CaMg3Ge8 (R-3m)

CaMg3Ge8 was modelled from MgGe2 (R-3m; itself a constructed crystal) by replacing 25% of the Mg by Cd in an ordered pattern, then replacing Cd by Ca.

How was it computed?
We optimised the atoms and lattice with plane-wave r2SCAN in our DFT code, keeping the symmetry. For comparison we relaxed it with PBEsol (our DFT code) and the machine-learned potential MACE-MPA-0.

Computing times, on virtual CPUs of a shared Intel Xeon server
Method | k-points | One run
r2SCAN (our DFT code) | 5×5×5 | 96 s on 1 CPU
PBEsol (our DFT code) | 5×5×5 | 58 s on 1 CPU
r2SCAN (our DFT code, second run) | 5×5×5 | 68 s on 1 CPU
HSE06 (our DFT code) | 5×5×5 | 1.8 min on 6 CPUs
HISS (our DFT code) | 5×5×5 | 1.7 min on 6 CPUs
MACE-MPA-0 | n/a | under 1 s on 1 CPU
One run is the wall time to compute the 12-atom cell from scratch, at fixed geometry with those k-points, plus any analysis of its bands, orbitals and charges, which differs between methods.

The density of states is a broadened average over interpolated bands, and can be 20% or more from the value at the Fermi level itself.

Where are the atoms?
The crystal is trigonal (R-3m). Its primitive cell in fractional coordinates:
a, b, c = 6.645, 6.645, 6.645 Å; α, β, γ = 72.26°, 72.26°, 72.26°
Ca 0 0 0
Mg 0 0.5 0.5
Mg 0.5 0 0.5
Mg 0.5 0.5 0
Ge 0.2091 0.2091 0.2091
Ge 0.2072 0.703 0.703
Ge 0.703 0.2072 0.703
Ge 0.703 0.703 0.2072
Ge 0.297 0.297 0.7928
Ge 0.297 0.7928 0.297
Ge 0.7928 0.297 0.297
Ge 0.7909 0.7909 0.7909

What does the calculation predict?
Property | Method and value
Formation energy (eV/atom) | r2SCAN gives −0.166, PBEsol gives −0.176, MACE-MPA-0 gives −0.167
Volume per atom (Å³) | r2SCAN gives 21.57, PBEsol gives 21.37, MACE-MPA-0 gives 21.94
Bulk modulus (GPa) | PBEsol gives 55, MACE-MPA-0 gives 52
Density of states within 0.4 eV of E_F (states/eV per atom) | r2SCAN gives 0.18, PBEsol gives 0.24

It has no band gap in r2SCAN. It has none in HSE06 or HISS either. VdW-DF2 in the program VASP disagrees on the volume per atom, giving 24.33 Å³.

What is known of its stability?
At 0 K, PBEsol finds no imaginary vibration at the zone centre.